Relaxed surfaces of Sr2Pa2O7 (P21)

Miller indices refer to the conventional cell with roughly a = 8.5 Å, b = 6.0 Å, c = 14.4 Å, beta = 98.5°. A slab's termination, or an adsorbate's site, needn't be the most stable one. Unless it was free, the lattice is the bulk crystal's, which may come from another functional.

A (001) slab (28 O, 8 Pa and 8 Sr atoms), relaxed in r2SCAN:
44
Lattice="6.0143 0 0 0 8.4501 0 0 0 28.4381" pbc="T T F"
O 3.168 0.196 8.182
O 3.168 4.028 8.181
Sr 1.904 6.337 8.248
O 0.325 4.519 8.622
O 0.325 8.155 8.622
Sr 1.603 2.112 8.881
Pa 4.584 4.243 9.586
Pa 4.584 8.43 9.586
O 5.195 2.112 9.898
O 3.903 6.337 9.914
O 2.786 0.601 11.085
O 2.786 3.622 11.085
O 5.642 4.453 11.682
O 5.642 8.221 11.682
Sr 4.476 2.112 12.43
Pa 1.511 0.02 12.642
Pa 1.511 4.204 12.642
O 2.036 6.337 12.682
Sr 4.512 6.337 12.796
O 0.949 2.112 13.075
O 3.283 0.399 13.954
O 3.283 3.827 13.953
O 0.276 4.624 14.485
O 0.276 8.052 14.484
O 3.956 6.338 15.363
Sr 1.505 2.113 15.642
O 5.043 2.113 15.756
Pa 4.518 4.246 15.796
Pa 4.518 8.43 15.796
Sr 1.469 6.338 16.008
O 2.635 0.229 16.756
O 2.635 3.997 16.756
O 5.793 4.828 17.353
O 5.793 7.849 17.353
O 0.896 2.113 18.524
O 2.188 6.338 18.54
Pa 1.577 0.02 18.852
Pa 1.576 4.207 18.852
Sr 4.61 6.339 19.557
O 3.332 0.296 19.816
O 3.332 3.931 19.816
Sr 4.911 2.113 20.19
O 0.161 4.423 20.257
O 0.161 8.254 20.257
